Relaxed surfaces of ScP2O2N3 (P21/c)

Miller indices refer to the conventional cell with roughly a = 4.6 Å, b = 7.5 Å, c = 9.8 Å, beta = 90.4°. A slab's termination, or an adsorbate's site, needn't be the most stable one. Unless it was free, the lattice is the bulk crystal's, which may come from another functional.

A (100) slab (36 N, 24 O, 24 P and 12 Sc atoms), relaxed in r2SCAN:
96
Lattice="7.5357 0 0 0 9.7578 0 0 0 28.7241" pbc="T T F"
Sc 1.002 3.273 8.077
Sc 2.766 8.152 8.077
O 2.883 0.335 8.247
O 0.884 5.214 8.247
O 3.042 3.101 8.311
O 0.726 7.979 8.311
N 6.618 3.114 8.904
N 4.686 7.993 8.904
N 5.739 0.605 9.041
N 0.751 1.326 8.958
N 5.565 5.484 9.041
N 3.016 6.205 8.958
P 2.086 0.636 9.542
P 1.682 5.515 9.542
P 6.811 1.627 9.557
P 4.493 6.506 9.557
P 3.15 3.103 9.85
P 0.618 7.982 9.85
P 5.838 4.173 9.868
P 5.466 9.052 9.868
N 1.861 4.058 10.292
N 1.907 8.937 10.292
N 2.799 1.669 10.55
N 4.556 3.408 10.518
N 0.968 6.548 10.55
N 6.747 8.287 10.518
O 6.821 1.767 11.109
O 6.73 4.512 11.107
O 4.483 6.646 11.109
O 4.573 9.391 11.107
Sc 4.551 1.598 11.989
Sc 6.752 6.476 11.989
Sc 0.641 3.215 12.083
Sc 3.127 8.094 12.083
O 3.027 0.283 13.003
O 3.228 3.028 13.002
O 0.741 5.162 13.003
O 0.54 7.907 13.002
N 0.802 1.38 13.478
N 6.499 3.077 13.509
N 2.966 6.259 13.478
N 4.805 7.956 13.509
N 5.754 0.625 13.727
N 5.55 5.504 13.727
P 2.07 0.647 14.173
P 6.915 1.65 14.188
P 1.697 5.526 14.173
P 4.388 6.529 14.188
P 3.147 3.138 14.536
P 0.62 8.017 14.536
P 5.838 4.141 14.551
P 5.465 9.02 14.551
N 1.986 4.164 14.997
N 1.782 9.043 14.997
N 2.731 1.712 15.215
N 4.57 3.408 15.246
N 1.037 6.59 15.215
N 6.734 8.287 15.246
O 6.996 1.761 15.722
O 6.795 4.505 15.721
O 4.308 6.639 15.722
O 4.509 9.384 15.721
Sc 4.409 1.573 16.642
Sc 6.895 6.452 16.642
Sc 0.784 3.191 16.735
Sc 2.984 8.07 16.735
O 2.962 0.277 17.618
O 3.053 3.022 17.615
O 0.805 5.155 17.618
O 0.715 7.901 17.615
N 0.788 1.38 18.206
N 6.567 3.119 18.175
N 2.979 6.259 18.206
N 4.736 7.998 18.175
N 5.629 0.73 18.432
N 5.675 5.609 18.432
P 2.07 0.615 18.856
P 6.918 1.685 18.874
P 1.698 5.494 18.856
P 4.386 6.564 18.874
P 3.043 3.161 19.167
P 5.854 4.152 19.182
P 0.725 8.04 19.167
P 5.45 9.031 19.182
N 1.971 4.183 19.683
N 1.797 9.062 19.683
N 2.85 1.674 19.82
N 4.519 3.462 19.766
N 0.918 6.553 19.82
N 6.784 8.341 19.766
O 6.81 1.688 20.413
O 4.494 6.567 20.413
O 6.651 4.453 20.477
O 4.652 9.332 20.477
Sc 4.77 1.516 20.647
Sc 6.533 6.394 20.647

A (100) slab (36 N, 24 O, 24 P and 12 Sc atoms), relaxed in r2SCAN:
96
Lattice="7.5357 0 0 0 9.7578 0 0 0 28.4743" pbc="T T F"
P 6.018 3.462 7.563
P 5.286 8.341 7.563
N 1.614 4.199 7.826
N 2.154 9.078 7.826
P 2.866 3.26 7.899
P 0.902 8.139 7.899
N 1.688 2.224 7.993
N 4.365 3.124 7.955
N 2.079 7.103 7.993
N 6.939 8.003 7.955
O 6.509 2.213 8.493
O 4.795 7.092 8.493
O 6.477 4.629 8.581
O 4.826 9.508 8.581
Sc 0.522 3.231 9.546
Sc 3.246 8.11 9.546
Sc 4.798 1.513 9.613
Sc 6.506 6.392 9.613
O 3.071 0.308 10.495
O 0.697 5.187 10.495
O 3.39 2.995 10.553
O 0.378 7.874 10.553
N 0.82 1.374 10.997
N 2.948 6.253 10.997
N 6.464 3.034 11.085
N 4.839 7.913 11.085
N 5.826 0.56 11.296
N 5.478 5.439 11.296
P 2.102 0.625 11.67
P 6.958 1.627 11.746
P 1.666 5.504 11.67
P 4.346 6.506 11.746
P 3.166 3.097 12.072
P 5.805 4.092 12.13
P 0.602 7.976 12.072
P 5.498 8.971 12.13
N 1.967 4.119 12.471
N 1.801 8.998 12.471
N 2.751 1.67 12.747
N 1.017 6.549 12.747
N 4.555 3.385 12.854
N 6.749 8.263 12.854
O 6.999 1.743 13.278
O 6.781 4.486 13.272
O 4.304 6.622 13.278
O 4.522 9.365 13.272
Sc 4.493 1.565 14.222
Sc 6.81 6.444 14.222
Sc 0.725 3.193 14.253
Sc 3.043 8.072 14.253
O 3.013 0.272 15.203
O 3.231 3.015 15.197
O 0.755 5.151 15.203
O 0.537 7.894 15.197
N 0.787 1.374 15.62
N 2.981 6.252 15.62
N 6.519 3.088 15.727
N 4.785 7.967 15.727
N 5.735 0.639 16.003
N 5.569 5.518 16.003
P 2.038 0.666 16.344
P 1.73 5.545 16.344
P 6.933 1.661 16.402
P 4.37 6.54 16.402
P 3.19 3.131 16.728
P 0.578 8.01 16.728
P 5.87 4.133 16.804
P 5.434 9.012 16.804
N 2.058 4.198 17.178
N 1.71 9.077 17.178
N 2.697 1.724 17.389
N 1.071 6.603 17.389
N 4.588 3.384 17.478
N 6.716 8.263 17.478
O 7.158 1.763 17.922
O 4.146 6.642 17.922
O 6.839 4.45 17.979
O 4.465 9.329 17.979
Sc 4.29 1.527 18.928
Sc 1.03 3.245 18.861
Sc 7.014 6.406 18.928
Sc 2.738 8.124 18.861
O 2.71 0.129 19.893
O 1.058 5.008 19.893
O 2.741 2.545 19.981
O 1.027 7.424 19.981
N 0.597 1.634 20.52
N 5.456 2.534 20.481
N 3.171 6.513 20.52
N 5.847 7.413 20.481
N 5.382 0.559 20.649
P 6.634 1.498 20.575
N 5.922 5.438 20.649
P 4.67 6.377 20.575
P 2.25 1.296 20.911
P 1.518 6.175 20.911

A (11-1) slab (36 N, 24 O, 24 P and 12 Sc atoms), relaxed in r2SCAN:
96
Lattice="8.8372 0 0 -2.3779 10.5014 0 0 0 27.455" pbc="T T F"
O -1.057 6.174 8.023
N 6.318 0.87 8.313
N 1.721 6.65 8.571
N 3.34 8.79 8.585
P 0.175 6.525 8.937
Sc 6.527 7.486 9.116
P 7.135 1.856 9.176
P 3.317 10.204 9.277
N -0.189 1.708 9.357
P 2.729 7.548 9.43
O 2.367 3.679 9.479
N -0.388 7.941 9.464
O 4.233 0.269 9.579
O 6.408 3.052 9.761
O 6.32 9.38 9.871
Sc 3.757 2.303 10.028
N 0.106 5.183 9.972
N 3.981 6.651 10.001
O 2.038 1.175 10.402
P 1.403 4.364 10.484
Sc 0.333 9.478 10.471
P 0.61 1.701 10.76
O 2.07 8.207 10.761
N 4.039 10.276 10.787
O 6.662 6.687 11.093
P 5.577 9.91 11.104
Sc 7.27 4.575 11.201
N 4.879 4.583 11.319
N 0.636 3.194 11.401
P 3.754 5.803 11.352
N 2.293 5.081 11.636
N -0.059 0.65 11.797
N 4.05 2.246 12.107
N -0.682 8.416 12.231
P 6.726 7.664 12.322
N 5.549 8.787 12.292
N 1.058 10.225 12.464
P 4.83 3.603 12.606
O 3.925 6.69 12.626
Sc 3.344 8.744 12.608
N 6.394 3.268 12.843
O -0.296 5.197 12.943
P 3.371 1.194 13.15
P 0.292 9.054 13.313
O 1.933 1.712 13.405
Sc 1.481 3.854 13.396
O 6.346 0.172 13.642
N 6.552 6.748 13.641
O 4.095 4.193 13.813
N 1.51 8.119 13.814
O -0.33 2.653 14.05
Sc 0.122 0.511 14.059
P -1.067 5.812 14.142
P 7.07 3.171 14.305
O -0.479 9.67 14.512
N 4.047 1.097 14.612
P 5.611 0.763 14.849
Sc 4.719 6.123 14.847
O 4.137 8.177 14.829
N 7.004 4.642 14.991
P 1.336 7.203 15.133
N 2.513 6.08 15.163
N -0.092 6.45 15.224
N 6.39 2.119 15.348
N 1.663 3.715 15.658
N 5.769 9.786 15.819
N 0.967 1.171 16.054
P 4.309 9.063 16.103
N 3.184 10.284 16.136
Sc 0.792 10.292 16.254
P 2.485 4.957 16.351
O 1.4 8.179 16.362
P 0.994 2.664 16.695
N 4.024 4.591 16.668
O 5.993 6.66 16.694
P 0.201 0.001 16.971
Sc -1.108 5.389 16.984
O -0.435 3.19 17.053
Sc 6.684 2.063 17.427
N 4.082 8.216 17.454
N -0.88 9.683 17.483
O 1.743 5.486 17.584
O 4.032 1.313 17.694
O 6.208 4.096 17.876
O 8.074 0.686 17.976
N -0.387 6.926 17.991
P 5.334 7.319 18.025
N 1.793 2.657 18.098
P 4.746 4.663 18.178
P 3.306 2.51 18.279
Sc 1.536 7.38 18.339
P -0.949 8.342 18.518
N 4.723 6.077 18.87
N 6.341 8.217 18.884
N 4.123 3.495 19.142
O 0.283 8.692 19.432

A (10-2) slab (48 N, 32 O, 32 P and 16 Sc atoms), relaxed in r2SCAN:
128
Lattice="7.5357 0 0 0 13.3892 0 0 0 28.2242" pbc="T T F"
O 7.099 1.186 7.824
O 1 4.369 7.782
N 3.288 5.352 7.796
O 4.204 7.881 7.824
O 2.768 11.064 7.782
N 0.48 12.047 7.796
P 4.37 6.401 8.006
P 6.934 13.096 8.006
N 2.505 0.363 8.392
P 1.765 5.559 8.432
N 1.263 7.058 8.392
P 2.003 12.253 8.432
N 5.786 5.931 8.491
N 5.518 12.626 8.491
Sc 1.042 2.523 8.68
Sc 2.726 9.218 8.68
O 3.184 2.849 9.345
O 0.584 9.544 9.345
Sc 4.067 0.885 9.533
Sc 7.237 7.58 9.533
N 6.565 3.35 9.562
N 4.738 10.044 9.562
P 5.943 4.845 9.76
P 5.36 11.54 9.76
N 1.962 5.028 10.023
N 1.806 11.723 10.023
P 3.163 4.032 10.376
P 0.605 10.727 10.376
O 6.972 5.727 10.49
O 4.331 12.421 10.49
N 4.607 4.691 10.666
N 6.696 11.385 10.666
N 0.763 2.027 10.808
N 3.005 8.721 10.808
P 6.823 2.668 11.053
P 4.48 9.362 11.053
O 2.906 0.859 11.304
O 0.862 7.554 11.304
N 5.698 1.552 11.382
N 5.605 8.247 11.382
P 2.014 1.994 11.861
N 2.736 3.462 11.857
P 1.754 8.689 11.861
N 1.032 10.157 11.857
Sc 0.89 5.428 11.978
Sc 2.878 12.122 11.978
O 6.871 3.726 12.18
O 4.432 10.421 12.18
O 3.153 6.043 12.706
O 0.615 12.738 12.706
P 5.417 1.153 12.937
P 5.887 7.847 12.937
Sc 4.554 4.301 12.984
N 6.553 6.359 12.992
Sc 6.75 10.996 12.984
N 4.75 13.054 12.992
N 1.71 1.621 13.4
N 2.057 8.316 13.4
O 4.477 2.235 13.56
O 6.827 8.93 13.56
P 0.597 0.494 13.747
P 3.171 7.189 13.747
N 6.675 1.121 13.972
N 4.629 7.815 13.972
N 0.861 5.201 14.252
N 2.907 11.896 14.252
P 6.939 5.828 14.478
P 4.365 12.522 14.478
O 3.059 4.087 14.664
O 0.709 10.781 14.664
N 5.825 4.701 14.824
N 5.478 11.395 14.824
Sc 2.982 2.021 15.241
N 2.785 6.657 15.232
Sc 0.786 8.715 15.241
N 0.982 13.352 15.232
P 2.119 5.169 15.287
P 1.649 11.864 15.287
O 4.382 0.279 15.519
O 6.921 6.973 15.519
O 0.665 2.596 16.044
O 3.103 9.29 16.044
Sc 6.646 0.894 16.247
Sc 4.658 7.589 16.247
N 4.799 2.86 16.368
P 5.522 4.328 16.363
N 6.504 9.554 16.368
P 5.782 11.023 16.363
N 1.837 4.77 16.842
N 1.931 11.465 16.842
O 4.629 5.463 16.92
O 6.674 12.158 16.92
P 0.713 3.654 17.172
P 3.055 10.349 17.172
N 6.773 4.295 17.417
N 4.531 10.99 17.417
N 2.928 1.631 17.559
N 0.84 8.326 17.559
O 0.563 0.595 17.734
O 3.205 7.29 17.734
P 4.373 2.29 17.848
P 6.931 8.985 17.848
N 5.574 1.294 18.201
N 5.73 7.988 18.201
P 1.592 1.477 18.464
P 2.175 8.172 18.464
N 0.97 2.972 18.662
Sc 3.469 5.437 18.691
N 2.798 9.667 18.662
Sc 0.299 12.131 18.691
O 4.352 3.473 18.879
O 6.951 10.167 18.879
Sc 6.494 3.799 19.544
Sc 4.81 10.493 19.544
N 1.75 0.391 19.733
N 2.018 7.085 19.733
P 5.771 0.763 19.792
N 5.031 5.959 19.832
P 5.532 7.458 19.792
N 6.273 12.653 19.832
P 0.602 6.616 20.218
P 3.166 13.31 20.218
N 4.248 0.97 20.429
O 6.536 1.953 20.442
O 0.437 5.136 20.4
N 7.056 7.664 20.429
O 4.768 8.647 20.442
O 3.331 11.831 20.4

A (111) slab (36 N, 24 O, 24 P and 12 Sc atoms), relaxed in r2SCAN:
96
Lattice="8.8372 0 0 2.4446 10.5421 0 0 0 26.9354" pbc="T T F"
O 8.714 4.462 7.447
O 2.172 1.702 7.643
O 4.288 7.595 8.448
O 9.117 7.034 8.587
P 9.138 4.101 8.804
P 1.393 1.429 8.855
P 5.679 7.894 8.914
Sc 2.318 6.905 9.02
N 0.497 0.075 9.098
N 6.14 9.348 9.051
N 9.037 2.547 9.237
N 1.82 4.791 9.18
N 6.537 6.63 9.282
Sc 7.622 1.038 9.744
P 8.17 6.489 9.651
N 4.966 1.114 9.776
N 8.803 9.604 9.95
N 8.161 4.893 9.974
P 7.267 10.086 10.05
N 2.338 1.33 10.269
N 4.014 3.525 10.259
Sc 5.948 4.679 10.354
P 2.731 4.502 10.474
O 2.025 8.327 10.48
P 3.804 1.921 10.575
N 3.442 5.985 10.678
Sc 3.913 10.013 10.786
P 9.416 8.552 11.015
O 6.584 2.869 11.113
N 8.616 7.137 11.081
O 6.64 9.755 11.417
O 8.575 0.471 11.559
O 1.924 4.146 11.746
O 3.971 1.785 12.142
O 6.493 5.501 12.154
P 3.429 6.532 12.237
N 4.214 7.95 12.182
Sc 9.055 5.429 12.443
N 9.413 9.158 12.538
P 6.771 2.683 12.642
P 7.727 0.029 12.78
O 2 6.738 12.82
N 8.227 3.363 12.909
N 6.58 1.122 13.013
N 4.098 5.364 13.146
Sc 7.119 10.457 13.314
P 5.65 5.08 13.408
N 4.819 10.174 13.36
P 4.857 8.554 13.528
Sc 3.388 3.177 13.621
N 5.688 3.459 13.575
N 6.409 8.269 13.79
N 1.483 1.969 13.922
N 11.117 10.27 14.026
O 8.507 6.896 14.116
P 9.173 3.063 14.155
P 1.292 0.409 14.293
N 1.095 4.476 14.397
Sc 10.289 8.205 14.493
P 7.079 7.102 14.698
O 4.092 1.307 14.794
N 6.294 5.683 14.754
O 4.014 8.133 14.782
O 8.583 9.488 15.189
O 8.325 2.621 15.376
O 3.868 3.879 15.519
O 1.479 0.222 15.822
P 9.929 5.082 15.92
N 1.891 6.496 15.854
Sc 6.594 3.621 16.149
N 7.065 7.648 16.257
P 4.259 1.171 16.361
O 8.483 5.307 16.455
P 7.776 9.132 16.461
Sc 4.559 8.955 16.582
N 5.725 1.762 16.667
N 6.493 10.108 16.677
P 3.24 3.548 16.885
N 1.705 4.029 16.986
N 2.346 8.741 16.961
N 3.097 1.978 17.159
Sc 9.278 2.054 17.192
P 2.337 7.145 17.284
N 7.863 0.544 17.698
N 3.97 7.004 17.654
N 7.566 3.016 17.837
N 8.687 8.842 17.755
N 4.367 4.286 17.884
Sc 8.189 6.729 17.915
P 4.828 5.74 18.022
P 6.67 1.663 18.08
P 10.206 9.533 18.131
O 10.227 6.599 18.349
O 6.219 6.039 18.488
O 5.89 1.389 19.292
O 10.631 9.172 19.488
